Relaxed point defects in TaRbW6S14 (P-6)

Each is one defect in a periodic cell, named by the atoms that it adds and removes. Nearby atoms may have rearranged, and its site needn't be the most stable one. Unless it was free, the lattice is the bulk crystal's, which may come from another functional.

Ta in place of one Rb atom (Rb2S42Ta4W18, charge +4), loosely relaxed in r2SCAN+rVV10:
66
Lattice="8.4512 0 -8.5321 -4.2256 7.3189 -8.5321 4.2256 7.3189 8.5321" pbc="T T T"
Ta 4.22 7.312 -17.035
Ta 4.219 7.321 -11.539
S 5.471 5.88 -10.216
S 2.373 6.959 -10.195
S 4.835 9.118 -10.208
S 6.042 2.741 -10.097
S -0.652 8.031 -10.102
S 7.28 11.183 -10.104
W 4.819 4.155 -8.591
W 1.811 5.189 -8.594
W 7.264 6.285 -8.601
W 1.179 8.397 -8.597
W 6.669 9.418 -8.599
W 3.588 10.476 -8.593
W 7.819 3.185 -8.529
W -1.154 6.273 -8.527
Ta 4.233 7.318 -8.542
W 6.018 12.5 -8.527
S 9.049 1.799 -6.952
S 5.999 2.79 -6.993
S 3.028 3.846 -7.014
S 0.035 4.875 -6.991
S 8.428 4.915 -6.995
S -2.97 5.895 -6.956
S 5.467 5.887 -7.035
S 2.363 6.962 -7.048
S -0.587 8.039 -6.992
S 7.832 8.017 -7.024
S 4.844 9.112 -7.041
S 1.814 10.092 -7.013
S 7.261 11.118 -6.995
S 4.205 12.167 -6.992
S 6.586 14.261 -6.953
Rb 4.208 7.317 -4.29
S 6.007 2.808 -1.61
S 3.01 3.835 -1.564
S 0.019 4.863 -1.592
S 8.456 4.902 -1.583
S 5.462 5.898 -1.568
S 2.372 6.95 -1.574
S -0.578 8.026 -1.61
S 7.841 8.009 -1.563
S 4.831 9.101 -1.571
S 1.816 10.108 -1.575
S 7.242 11.122 -1.607
S 4.208 12.194 -1.591
S 0.6 1.794 -1.524
S 10.82 6.946 -1.525
S 1.255 13.222 -1.526
W 2.424 2.125 0.01
W 4.829 4.161 -0.025
W 1.795 5.208 -0.014
W 7.26 6.269 -0.013
Ta 4.216 7.317 -0.013
W 1.19 8.377 -0.032
W 9.614 8.361 0.01
W 6.652 9.425 -0.025
W 3.611 10.478 -0.02
W 0.626 11.474 0.002
S 3.027 3.852 1.55
S 5.459 5.885 1.538
S 2.356 6.963 1.536
S 7.816 8.018 1.548
S 4.842 9.113 1.535
S 1.821 10.085 1.545
Rb 4.212 7.331 4.262

Ta in place of one Rb atom (Rb2S42Ta4W18, charge -2), loosely relaxed in r2SCAN+rVV10:
66
Lattice="8.4512 0 -8.5321 -4.2256 7.3189 -8.5321 4.2256 7.3189 8.5321" pbc="T T T"
Ta 4.224 7.322 -16.85
Ta 4.217 7.31 -14.087
S 6.018 2.79 -10.112
S 5.448 5.903 -10.145
S 2.371 6.97 -10.144
S -0.605 8.028 -10.11
S 4.833 9.101 -10.142
S 7.243 11.143 -10.108
W 4.823 4.176 -8.556
W 1.797 5.219 -8.572
W 7.25 6.278 -8.57
Ta 4.217 7.323 -8.578
W 1.187 8.374 -8.552
W 6.644 9.418 -8.552
W 3.607 10.474 -8.567
W 7.759 3.137 -8.534
W -1.173 6.346 -8.533
W 6.069 12.479 -8.528
S 3.014 3.85 -7.005
S 0.006 4.901 -6.999
S 8.42 4.879 -6.999
S 5.454 5.906 -7.006
S 2.373 6.958 -7.006
S 7.829 8.012 -7.001
S 4.825 9.1 -7.004
S 1.813 10.104 -6.999
S 4.229 12.184 -6.993
S 6.009 2.802 -6.94
S -0.593 8.025 -6.933
S 7.238 11.129 -6.936
S 9.091 1.882 -6.652
S 6.485 14.252 -6.656
S -2.92 5.811 -6.648
Rb 4.217 7.321 -4.282
S 6.027 2.785 -1.582
S 3.008 3.818 -1.555
S -0.004 4.853 -1.565
S 8.468 4.901 -1.564
S 5.471 5.901 -1.569
S 2.361 6.945 -1.57
S -0.612 8.024 -1.582
S 7.854 8.023 -1.56
S 4.825 9.116 -1.57
S 1.796 10.115 -1.559
S 7.243 11.154 -1.585
S 4.193 12.208 -1.567
S 0.587 1.721 -1.448
S 10.887 6.975 -1.442
S 1.186 13.262 -1.445
W 2.462 2.044 0.005
W 4.832 4.168 -0.018
W 1.791 5.192 -0.004
W 7.274 6.287 -0.005
Ta 4.218 7.322 -0.011
W 1.183 8.369 -0.018
W 9.656 8.439 0.001
W 6.646 9.427 -0.019
W 3.589 10.486 -0.006
W 0.532 11.472 0.003
S 3.036 3.822 1.544
S 5.464 5.896 1.549
S 2.361 6.953 1.549
S 7.84 8.042 1.544
S 4.831 9.113 1.548
S 1.786 10.094 1.545
Rb 4.218 7.316 4.294

Ta in place of one Rb atom (Rb2S42Ta4W18, charge -4), loosely relaxed in r2SCAN+rVV10:
66
Lattice="8.4512 0 -8.5321 -4.2256 7.3189 -8.5321 4.2256 7.3189 8.5321" pbc="T T T"
Ta 4.233 7.31 -16.84
Ta 4.229 7.317 -14.019
S 5.442 5.914 -10.165
S 2.378 6.967 -10.159
S 4.829 9.087 -10.155
S 6.017 2.793 -10.118
S -0.603 8.029 -10.115
S 7.238 11.132 -10.125
W 4.834 4.2 -8.563
W 1.803 5.221 -8.579
W 7.237 6.26 -8.573
Ta 4.222 7.327 -8.58
W 1.19 8.366 -8.553
W 6.631 9.412 -8.56
W 3.611 10.455 -8.567
W 7.759 3.122 -8.529
W -1.19 6.355 -8.534
W 6.081 12.47 -8.535
S 3.027 3.855 -7.007
S 0.004 4.902 -7.006
S 8.427 4.868 -6.994
S 5.45 5.912 -6.992
S 2.376 6.952 -7.001
S 7.826 8.003 -7.006
S 4.828 9.095 -6.991
S 1.811 10.095 -6.995
S 4.232 12.178 -6.995
S 6.001 2.801 -6.94
S -0.595 8.026 -6.929
S 7.233 11.122 -6.932
S 9.082 1.871 -6.625
S -2.931 5.822 -6.621
S 6.51 14.25 -6.635
Rb 4.203 7.323 -4.279
S 6.024 2.781 -1.585
S 0.004 4.839 -1.567
S 8.471 4.893 -1.566
S 5.474 5.902 -1.575
S 2.36 6.957 -1.573
S -0.616 8.01 -1.591
S 7.85 8.028 -1.567
S 4.82 9.115 -1.584
S 1.799 10.121 -1.575
S 7.251 11.16 -1.595
S 4.183 12.214 -1.573
S 3.008 3.826 -1.546
S 1.18 13.256 -1.457
S 0.582 1.709 -1.45
S 10.893 6.974 -1.439
W 2.453 2.039 0.006
W 4.841 4.178 -0.014
W 1.796 5.21 -0.001
W 7.276 6.297 -0.006
Ta 4.221 7.325 -0.013
W 1.19 8.386 -0.017
W 9.652 8.441 -0.006
W 6.641 9.437 -0.023
W 3.589 10.485 -0.012
W 0.525 11.468 -0.005
S 3.033 3.827 1.544
S 7.838 8.049 1.541
S 5.47 5.902 1.553
S 2.363 6.968 1.554
S 4.829 9.115 1.551
S 1.79 10.102 1.55
Rb 4.212 7.321 4.295

Ta in place of one Rb atom (Rb2S42Ta4W18, charge +1, atomic moments summing to 2.2 μB), loosely relaxed in r2SCAN+rVV10:
66
Lattice="8.4512 0 -8.5321 -4.2256 7.3189 -8.5321 4.2256 7.3189 8.5321" pbc="T T T"
Ta 4.223 7.32 -17.038
Ta 4.226 7.32 -11.635
S 5.502 5.844 -10.222
S 2.309 6.949 -10.222
S 4.858 9.162 -10.218
S 6.039 2.749 -10.096
S -0.643 8.031 -10.096
S 7.273 11.176 -10.096
W 4.805 4.157 -8.584
W 1.815 5.187 -8.587
W 7.272 6.299 -8.586
Ta 4.224 7.319 -8.615
W 1.193 8.398 -8.585
W 6.67 9.403 -8.584
W 3.579 10.471 -8.586
W 7.826 3.158 -8.529
W -1.183 6.28 -8.531
W 6.025 12.52 -8.53
S 5.446 5.911 -7.055
S 2.392 6.963 -7.057
S 4.829 9.083 -7.056
S 6.012 2.798 -6.99
S 3.026 3.841 -7.009
S 0.026 4.883 -6.995
S 8.431 4.902 -6.993
S -0.585 8.03 -6.992
S 7.833 8.021 -7.009
S 1.809 10.094 -7.008
S 7.243 11.127 -6.992
S 4.212 12.172 -6.994
S 9.053 1.785 -6.942
S -2.984 5.903 -6.943
S 6.601 14.268 -6.943
Rb 4.22 7.316 -4.293
S 6.007 2.805 -1.61
S 3.01 3.831 -1.561
S 0.013 4.863 -1.575
S 8.453 4.9 -1.576
S 5.462 5.898 -1.57
S 2.373 6.955 -1.569
S -0.581 8.028 -1.609
S 7.85 8.011 -1.561
S 4.833 9.102 -1.57
S 1.809 10.114 -1.562
S 7.242 11.121 -1.609
S 4.202 12.193 -1.576
S 0.607 1.783 -1.542
S 10.826 6.956 -1.542
S 1.237 13.219 -1.543
W 2.418 2.108 0.012
W 4.822 4.167 -0.019
W 1.798 5.209 -0.007
W 7.262 6.275 -0.008
Ta 4.223 7.319 -0.007
W 1.192 8.378 -0.02
W 9.639 8.362 0.011
W 6.654 9.414 -0.02
W 3.607 10.475 -0.009
W 0.612 11.489 0.01
S 5.462 5.886 1.55
S 2.361 6.963 1.548
S 4.845 9.109 1.548
S 3.025 3.844 1.556
S 7.832 8.018 1.554
S 1.813 10.094 1.553
Rb 4.221 7.321 4.266

Ta in place of one Rb atom (Rb2S42Ta4W18, charge -1, atomic moments summing to 1.9 μB), loosely relaxed in r2SCAN+rVV10:
66
Lattice="8.4512 0 -8.5321 -4.2256 7.3189 -8.5321 4.2256 7.3189 8.5321" pbc="T T T"
Ta 4.229 7.321 -16.975
Ta 4.235 7.312 -13.949
S 6.039 2.778 -10.081
S 5.46 5.897 -10.127
S 2.386 6.967 -10.145
S -0.598 8.025 -10.127
S 4.842 9.106 -10.126
S 7.257 11.167 -10.067
W 1.802 5.218 -8.569
Ta 4.226 7.325 -8.569
W 1.194 8.375 -8.562
W 7.804 3.138 -8.497
W 4.827 4.176 -8.544
W -1.182 6.34 -8.546
W 7.251 6.274 -8.544
W 6.643 9.42 -8.536
W 3.607 10.471 -8.549
W 6.027 12.521 -8.503
S 3.015 3.853 -6.996
S 0.007 4.909 -7
S 8.433 4.887 -6.966
S 5.452 5.903 -6.987
S 2.373 6.962 -7.01
S -0.584 8.023 -6.951
S 7.825 8.016 -6.978
S 4.827 9.099 -6.987
S 1.807 10.095 -6.995
S 4.202 12.187 -6.968
S 6.006 2.794 -6.947
S 7.229 11.141 -6.942
S 6.548 14.286 -6.879
S 9.054 1.811 -6.78
S -2.944 5.863 -6.781
Rb 4.185 7.314 -4.272
S 6.035 2.79 -1.579
S 3.01 3.819 -1.551
S 8.463 4.89 -1.554
S 5.462 5.9 -1.564
S -0.613 8.025 -1.559
S 7.843 8.026 -1.552
S 4.822 9.117 -1.56
S 7.254 11.153 -1.578
S 4.2 12.207 -1.569
S 0.594 1.754 -1.503
S -0.007 4.855 -1.545
S 2.352 6.95 -1.549
S 10.844 6.967 -1.498
S 1.785 10.117 -1.535
S 1.208 13.233 -1.503
W 2.452 2.034 -0.01
W 4.83 4.164 -0.013
W 1.789 5.189 0.01
W 7.261 6.28 0.002
Ta 4.216 7.322 0
W 1.178 8.373 0.009
W 9.633 8.394 0.022
W 6.645 9.43 -0.008
W 3.589 10.488 0.004
W 0.582 11.496 0.046
S 3.031 3.803 1.545
S 5.455 5.89 1.556
S 2.363 6.949 1.563
S 7.816 8.031 1.561
S 4.832 9.118 1.555
S 1.805 10.091 1.576
Rb 4.218 7.319 4.277

Ta in place of one Rb atom (Rb2S42Ta4W18, charge -3, atomic moments summing to 1.9 μB), loosely relaxed in r2SCAN+rVV10:
66
Lattice="8.4512 0 -8.5321 -4.2256 7.3189 -8.5321 4.2256 7.3189 8.5321" pbc="T T T"
Ta 4.214 7.322 -16.935
Ta 4.185 7.354 -13.975
S 6.045 2.757 -10.066
S 5.454 5.888 -10.127
S 2.381 6.962 -10.134
S -0.59 8.026 -10.129
S 4.827 9.086 -10.136
S 7.236 11.128 -10.13
W 1.801 5.218 -8.561
W -1.182 6.357 -8.551
Ta 4.222 7.315 -8.566
W 1.191 8.375 -8.553
W 6.635 9.418 -8.553
W 3.605 10.462 -8.561
W 7.838 3.148 -8.49
W 4.833 4.167 -8.539
W 7.249 6.271 -8.547
W 6.073 12.486 -8.55
S 3.02 3.848 -6.989
S -0.009 4.912 -7.003
S 8.447 4.9 -6.963
S 5.456 5.897 -6.981
S 2.37 6.96 -6.996
S 7.828 8.023 -6.995
S 4.827 9.097 -6.993
S 1.81 10.1 -6.993
S 4.237 12.181 -6.997
S 6.026 2.78 -6.946
S -0.596 8.026 -6.94
S 7.235 11.139 -6.946
S 9.068 1.841 -6.765
S 6.532 14.275 -6.764
S -2.968 5.876 -6.644
Rb 4.209 7.335 -4.275
S 6.029 2.783 -1.583
S 3.011 3.825 -1.557
S -0.003 4.857 -1.55
S 8.461 4.89 -1.565
S 5.467 5.902 -1.568
S 2.362 6.955 -1.567
S -0.616 8.015 -1.572
S 4.83 9.119 -1.56
S 1.794 10.115 -1.565
S 7.257 11.148 -1.567
S 4.202 12.208 -1.568
S 0.601 1.74 -1.491
S 10.861 6.965 -1.493
S 7.848 8.023 -1.549
S 1.199 13.252 -1.495
W 2.459 2.041 -0.013
W 4.832 4.168 -0.015
W 1.794 5.205 0.002
W 7.265 6.286 0.001
Ta 4.218 7.323 -0.005
W 1.184 8.376 -0.013
W 9.633 8.359 0.043
W 6.648 9.423 0
W 3.582 10.493 -0.005
W 0.518 11.488 -0.021
S 3.031 3.815 1.542
S 1.772 10.12 1.539
S 5.46 5.89 1.556
S 2.365 6.965 1.557
S 7.812 8.02 1.578
S 4.82 9.12 1.553
Rb 4.221 7.325 4.285

Ta in place of one S atom (Rb3S41Ta4W18, charge +3), loosely relaxed in r2SCAN+rVV10:
66
Lattice="8.4512 0 -8.5321 -4.2256 7.3189 -8.5321 4.2256 7.3189 8.5321" pbc="T T T"
Rb 4.144 7.186 -12.765
S 5.942 2.77 -10.185
S 5.49 5.902 -10.072
S -0.603 8.014 -10.066
S 7.251 11.178 -10.073
S 2.356 6.971 -10.045
S 4.841 9.099 -10.043
W 7.795 3.179 -8.711
W 4.826 4.171 -8.56
W 7.395 6.127 -8.581
Ta 8.428 0.048 -8.518
W 1.79 5.213 -8.501
W -1.199 6.293 -8.496
Ta 4.213 7.287 -8.503
W 1.177 8.398 -8.497
W 6.677 9.461 -8.521
W 3.598 10.481 -8.508
W 6.011 12.525 -8.511
S 6.066 2.822 -7.041
S 3.035 3.839 -6.973
S 5.571 5.831 -6.991
S -3.011 5.925 -6.961
S 7.844 7.932 -7.004
S -0.634 8.052 -6.951
S 4.858 9.106 -6.977
S 1.785 10.129 -6.956
S 4.209 12.21 -6.952
S 6.569 14.306 -6.975
S 9.039 1.963 -6.939
S -0.014 4.89 -6.941
S 2.365 6.965 -6.94
S 7.249 11.165 -6.943
Ta 8.917 4.516 -6.77
Rb 4.323 7.339 -4.289
S 0.013 4.859 -1.784
S 3.089 3.76 -1.656
S 2.395 7.073 -1.656
S 0.649 1.764 -1.611
S 5.473 5.894 -1.565
S -0.647 7.992 -1.556
S 7.819 8.025 -1.556
S 6.039 2.784 -1.538
S 8.442 4.878 -1.542
S 10.821 6.954 -1.544
S 4.823 9.124 -1.538
S 1.797 10.133 -1.543
S 7.212 11.169 -1.549
S 4.21 12.222 -1.526
S 1.217 13.235 -1.513
W 1.832 5.224 -0.248
W 2.423 2.119 -0.022
W 4.819 4.18 -0.014
W 7.26 6.286 0.01
Ta 4.216 7.301 -0.014
W 1.141 8.367 -0.033
W 9.629 8.392 -0.021
W 6.639 9.427 0.008
W 3.595 10.501 0.022
W 0.599 11.483 0.028
S 2.943 3.875 1.545
S 2.266 6.881 1.49
S 5.453 5.897 1.558
S 7.843 8.039 1.559
S 4.818 9.097 1.555
S 1.792 10.074 1.559
Rb 4.234 7.32 4.247

Ta in place of one S atom (Rb3S41Ta4W18, charge -1), relaxed in r2SCAN+rVV10:
66
Lattice="8.4512 0 -8.5321 -4.2256 7.3189 -8.5321 4.2256 7.3189 8.5321" pbc="T T T"
Rb 4.21 7.432 -12.803
S 5.345 5.832 -10.206
S 6.053 2.789 -10.062
S 2.344 6.912 -10.106
S -0.596 7.943 -10.088
S 4.851 9.117 -10.083
S 7.244 11.186 -10.034
W 7.114 6.4 -8.676
Ta 4.198 7.287 -8.557
Ta 8.461 0.052 -8.473
W 7.836 3.28 -8.502
W 4.798 4.149 -8.539
W 1.785 5.171 -8.521
W -1.188 6.245 -8.495
W 1.201 8.327 -8.538
W 6.642 9.433 -8.496
W 3.625 10.463 -8.518
W 6.029 12.546 -8.477
S 9.107 1.916 -6.956
S 3.013 3.815 -6.96
S 5.444 5.874 -6.997
S 2.37 6.925 -6.974
S -0.581 7.983 -6.961
S 4.812 9.074 -6.962
S 1.826 10.06 -6.98
S 6.061 2.864 -6.937
S 0 4.846 -6.938
Ta 8.657 5.478 -6.891
S -2.989 5.913 -6.917
S 7.797 7.971 -6.937
S 7.233 11.161 -6.916
S 4.218 12.19 -6.939
S 6.599 14.312 -6.921
Rb 4.137 7.264 -4.244
S 3.151 3.671 -1.701
S 6.085 2.738 -1.561
S 0.022 4.952 -1.557
S -0.609 8.134 -1.589
S 0.619 1.836 -1.509
S 8.471 4.893 -1.526
S 5.478 5.892 -1.548
S 2.324 6.958 -1.522
S 10.838 6.987 -1.497
S 7.856 8.02 -1.514
S 4.811 9.06 -1.516
S 1.789 10.107 -1.507
S 7.212 11.102 -1.547
S 4.196 12.148 -1.525
S 1.213 13.219 -1.495
W 1.988 5.012 -0.087
W 2.511 2.071 -0.009
W 4.861 4.107 -0.022
W 7.27 6.271 0.032
Ta 4.196 7.265 0.025
W 1.133 8.408 0.046
W 9.649 8.403 0.047
W 6.634 9.391 0.034
W 3.584 10.44 0.051
W 0.596 11.487 0.067
S 3.107 3.743 1.577
S 5.461 5.844 1.571
S 2.264 6.847 1.586
S 7.84 8.019 1.598
S 4.815 9.053 1.594
S 1.794 10.093 1.629
Rb 4.313 7.354 4.324

Ta in place of one S atom (Rb3S41Ta4W18, charge -3, atomic moments summing to 1.2 μB), loosely relaxed in r2SCAN+rVV10:
66
Lattice="8.4512 0 -8.5321 -4.2256 7.3189 -8.5321 4.2256 7.3189 8.5321" pbc="T T T"
Rb 4.24 7.346 -12.795
S -0.608 8.038 -10.183
S 6.042 2.791 -10.079
S 5.453 5.919 -10.075
S 2.365 6.927 -10.138
S 4.859 9.122 -10.112
S 7.277 11.163 -10.065
W 1.792 5.166 -8.564
W -1.134 6.312 -8.608
W 1.156 8.394 -8.617
W 3.601 10.57 -8.643
W 7.834 3.16 -8.521
W 4.833 4.173 -8.524
W 7.25 6.286 -8.511
Ta 4.179 7.358 -8.542
W 6.654 9.432 -8.521
W 6.043 12.54 -8.528
S 9.134 1.764 -6.959
S 6.04 2.785 -6.961
S 3.03 3.837 -6.973
S 0.006 4.992 -6.975
S 5.423 5.929 -6.97
S -2.897 5.977 -6.977
S 2.257 6.94 -7.005
S 4.753 9.172 -7.009
S 7.262 11.173 -6.96
S 4.208 12.174 -6.967
S 6.613 14.289 -6.967
S 8.43 4.878 -6.95
S 7.817 8.033 -6.944
S 1.263 9.737 -6.59
Ta -0.423 7.994 -6.504
Rb 4.166 7.371 -4.273
S 0.623 1.803 -1.556
S 6.046 2.825 -1.595
S 8.505 4.93 -1.604
S 10.834 6.974 -1.556
S 7.849 8.025 -1.551
S 7.278 11.122 -1.569
S 4.236 12.148 -1.594
S 1.226 13.214 -1.58
S 3.072 3.851 -1.495
S -0.007 4.89 -1.541
S 5.458 5.861 -1.501
S 2.384 6.967 -1.511
S -0.599 8.03 -1.528
S 4.836 9.074 -1.515
S 1.815 10.094 -1.519
Ta 0.021 0.015 -0.003
W 2.482 2.041 0.003
W 1.777 5.221 0.023
W 7.314 6.272 -0.002
W 1.191 8.373 0.044
W 9.646 8.383 0.009
W 6.668 9.413 0.017
W 3.621 10.479 0.023
W 0.626 11.505 0.021
W 4.889 4.057 0.09
Ta 4.235 7.294 0.063
S 2.993 3.807 1.572
S 5.516 5.839 1.605
S 2.367 6.948 1.607
S 7.856 8.014 1.57
S 4.857 9.115 1.595
S 1.82 10.12 1.59
Rb 4.277 7.306 4.276

Ta in place of one S atom (Rb3S41Ta4W18, charge -2, atomic moments summing to 0.5 μB), relaxed in r2SCAN+rVV10:
66
Lattice="8.4512 0 -8.5321 -4.2256 7.3189 -8.5321 4.2256 7.3189 8.5321" pbc="T T T"
Rb 4.214 7.47 -12.806
S 5.323 5.831 -10.214
S 6.05 2.795 -10.062
S 2.335 6.907 -10.111
S -0.598 7.938 -10.089
S 4.851 9.118 -10.087
S 7.242 11.187 -10.038
W 7.055 6.432 -8.662
Ta 4.183 7.29 -8.561
Ta 8.464 0.053 -8.476
W 7.834 3.262 -8.502
W 4.792 4.155 -8.538
W 1.78 5.172 -8.518
W -1.191 6.241 -8.494
W 1.201 8.322 -8.539
W 6.647 9.433 -8.504
W 3.629 10.465 -8.521
W 6.028 12.548 -8.477
S 9.112 1.913 -6.96
S 3.009 3.817 -6.956
S 5.416 5.883 -6.987
S 2.363 6.926 -6.97
S -0.583 7.982 -6.962
S 4.816 9.076 -6.966
S 1.834 10.054 -6.982
S 6.065 2.87 -6.935
S -0.005 4.844 -6.935
Ta 8.652 5.485 -6.938
S -2.993 5.912 -6.918
S 7.801 7.981 -6.929
S 7.232 11.158 -6.918
S 4.221 12.189 -6.937
S 6.602 14.314 -6.921
Rb 4.185 7.253 -4.241
S 3.161 3.654 -1.721
S 6.093 2.727 -1.57
S -0.605 8.129 -1.595
S 0.624 1.834 -1.52
S 8.473 4.895 -1.526
S 0.036 4.982 -1.48
S 5.485 5.888 -1.546
S 2.342 6.968 -1.533
S 10.835 6.991 -1.492
S 7.856 8.022 -1.51
S 4.814 9.058 -1.51
S 1.789 10.109 -1.512
S 7.207 11.1 -1.541
S 4.193 12.143 -1.522
S 1.211 13.219 -1.5
W 2.071 5.015 -0.093
W 2.517 2.07 -0.013
W 4.869 4.088 -0.031
W 7.274 6.268 0.035
Ta 4.194 7.264 0.03
W 1.143 8.416 0.046
W 6.633 9.391 0.041
W 9.648 8.408 0.05
W 3.58 10.436 0.055
W 0.596 11.486 0.065
S 3.129 3.738 1.588
S 5.465 5.836 1.572
S 2.273 6.847 1.581
S 7.842 8.019 1.602
S 4.814 9.049 1.602
S 1.792 10.097 1.638
Rb 4.207 7.313 4.31

W in place of one Rb atom (Rb2S42Ta3W19, charge +1, atomic moments summing to 1.7 μB), loosely relaxed in r2SCAN+rVV10:
66
Lattice="8.4512 0 -8.5321 -4.2256 7.3189 -8.5321 4.2256 7.3189 8.5321" pbc="T T T"
Ta 4.221 7.32 -17.056
W 4.213 7.28 -11.473
S 5.541 5.865 -10.212
S 2.298 6.989 -10.2
S 4.835 9.101 -10.208
S 6.045 2.753 -10.114
S -0.637 8.04 -10.091
S 7.265 11.156 -10.106
W 4.815 4.161 -8.598
W 1.812 5.197 -8.598
W 7.283 6.309 -8.559
Ta 4.221 7.309 -8.551
W 1.189 8.412 -8.561
W 6.669 9.389 -8.578
W 3.572 10.461 -8.579
W 7.826 3.158 -8.538
W -1.187 6.281 -8.54
W 6.023 12.517 -8.549
S 9.046 1.784 -6.956
S 6.01 2.791 -7.007
S 3.029 3.842 -7.025
S 0.022 4.884 -7.006
S 8.441 4.889 -6.984
S -2.989 5.902 -6.961
S 5.458 5.89 -7.029
S 2.37 6.956 -7.03
S -0.604 8.028 -6.987
S 7.844 8.031 -6.991
S 4.832 9.091 -7.032
S 1.809 10.107 -6.99
S 7.241 11.139 -7.003
S 4.219 12.18 -7.004
S 6.595 14.268 -6.969
Rb 4.215 7.307 -4.288
S 0.61 1.789 -1.554
S 6.007 2.801 -1.6
S 3.012 3.835 -1.56
S 0.017 4.876 -1.566
S 8.446 4.882 -1.585
S 5.46 5.895 -1.575
S 2.372 6.956 -1.568
S 10.826 6.95 -1.565
S -0.585 8.024 -1.599
S 7.848 8.009 -1.581
S 4.832 9.104 -1.583
S 1.807 10.109 -1.571
S 7.245 11.136 -1.62
S 4.2 12.197 -1.587
S 1.236 13.218 -1.56
W 2.414 2.112 0.009
W 4.823 4.169 -0.015
W 1.804 5.21 -0.002
W 7.263 6.274 -0.021
Ta 4.226 7.323 -0.014
W 1.193 8.38 -0.019
W 9.64 8.361 -0.014
W 6.657 9.419 -0.038
W 3.608 10.477 -0.021
W 0.609 11.489 -0.004
S 5.469 5.894 1.544
S 2.369 6.968 1.548
S 7.836 8.022 1.534
S 4.851 9.116 1.535
S 1.815 10.104 1.544
S 3.026 3.843 1.56
Rb 4.232 7.328 4.256

W in place of one Rb atom (Rb2S42Ta3W19, charge +3, atomic moments summing to 1.8 μB), loosely relaxed in r2SCAN+rVV10:
66
Lattice="8.4512 0 -8.5321 -4.2256 7.3189 -8.5321 4.2256 7.3189 8.5321" pbc="T T T"
Ta 4.222 7.319 -17.05
W 4.228 7.322 -11.445
S 5.485 5.86 -10.173
S 2.337 6.956 -10.171
S 4.846 9.147 -10.174
S 6.04 2.741 -10.105
S -0.648 8.034 -10.105
S 7.279 11.179 -10.102
W 4.806 4.145 -8.588
W 1.814 5.181 -8.589
W 7.278 6.3 -8.591
W 1.183 8.407 -8.588
W 6.677 9.406 -8.59
W 3.57 10.48 -8.588
W 7.825 3.16 -8.54
W -1.18 6.279 -8.54
Ta 4.225 7.321 -8.535
W 6.023 12.519 -8.54
S 9.052 1.787 -6.959
S 6.012 2.785 -7.001
S 3.024 3.833 -7.007
S 0.021 4.878 -7.004
S 8.438 4.899 -7.004
S -2.981 5.904 -6.959
S 5.469 5.883 -7.037
S 2.357 6.959 -7.039
S -0.597 8.038 -7.003
S 7.841 8.021 -7.009
S 4.84 9.118 -7.037
S 1.803 10.102 -7.004
S 7.253 11.133 -7.005
S 4.21 12.181 -7
S 6.6 14.266 -6.958
Rb 4.218 7.317 -4.286
S 0.605 1.786 -1.553
S 6.001 2.813 -1.613
S 3.011 3.834 -1.575
S 0.019 4.862 -1.585
S 8.452 4.904 -1.584
S 5.463 5.898 -1.579
S 2.375 6.953 -1.577
S 10.825 6.952 -1.553
S -0.575 8.029 -1.613
S 7.847 8.008 -1.572
S 4.832 9.099 -1.576
S 1.812 10.11 -1.571
S 7.239 11.114 -1.609
S 4.201 12.189 -1.582
S 1.243 13.221 -1.554
W 2.416 2.118 -0.001
W 4.82 4.17 -0.026
W 1.802 5.208 -0.019
W 7.258 6.277 -0.017
Ta 4.222 7.317 -0.015
W 1.192 8.376 -0.029
W 9.634 8.354 -0.001
W 6.653 9.413 -0.026
W 3.608 10.47 -0.019
W 0.622 11.491 -0.003
S 3.023 3.846 1.549
S 5.463 5.887 1.543
S 2.362 6.96 1.538
S 7.831 8.015 1.547
S 4.844 9.106 1.54
S 1.815 10.093 1.541
Rb 4.221 7.32 4.254

W in place of one Rb atom (Rb2S42Ta3W19, charge -1, atomic moments summing to 1.6 μB), loosely relaxed in r2SCAN+rVV10:
66
Lattice="8.4512 0 -8.5321 -4.2256 7.3189 -8.5321 4.2256 7.3189 8.5321" pbc="T T T"
Ta 4.219 7.312 -16.956
W 4.321 7.321 -14.23
S 6.023 2.777 -10.098
S 5.445 5.898 -10.136
S 2.366 6.964 -10.12
S -0.623 8.015 -10.057
S 4.828 9.102 -10.126
S 7.245 11.159 -10.089
W 4.823 4.172 -8.551
W 7.25 6.279 -8.569
Ta 4.219 7.319 -8.565
W 6.642 9.416 -8.55
W 7.787 3.155 -8.531
W 1.801 5.211 -8.547
W -1.181 6.293 -8.487
W 1.191 8.368 -8.528
W 3.606 10.471 -8.544
W 6.041 12.512 -8.505
S 6.011 2.797 -6.959
S 3.024 3.841 -6.989
S 0.023 4.869 -6.965
S 8.422 4.897 -6.992
S 5.459 5.9 -7
S 2.38 6.953 -6.985
S 7.828 8.012 -7.001
S 4.833 9.097 -6.991
S 1.814 10.097 -6.975
S 7.239 11.127 -6.953
S 4.219 12.187 -6.967
S -0.59 8.018 -6.928
S -2.902 5.726 -6.755
S 6.566 14.274 -6.827
S 9.066 1.947 -6.749
Rb 4.234 7.314 -4.273
S 6.027 2.776 -1.559
S -0.002 4.862 -1.571
S 8.462 4.89 -1.55
S 5.468 5.887 -1.555
S 2.366 6.939 -1.567
S -0.616 8.026 -1.583
S 4.833 9.109 -1.56
S 1.803 10.103 -1.558
S 7.242 11.151 -1.57
S 0.608 1.746 -1.479
S 3.014 3.803 -1.536
S 10.852 6.964 -1.495
S 7.847 8.017 -1.55
S 4.199 12.211 -1.546
S 1.219 13.236 -1.481
W 2.44 2.074 0.049
W 4.831 4.16 0.005
W 1.792 5.192 0.002
W 7.269 6.278 0.007
Ta 4.22 7.315 -0.003
W 1.181 8.359 -0.018
W 9.646 8.398 0.015
W 6.65 9.421 -0.004
W 3.598 10.475 0.006
W 0.575 11.463 0.014
S 3.037 3.843 1.572
S 5.463 5.893 1.56
S 2.359 6.951 1.552
S 7.837 8.028 1.561
S 4.836 9.102 1.558
S 1.798 10.065 1.552
Rb 4.22 7.313 4.287
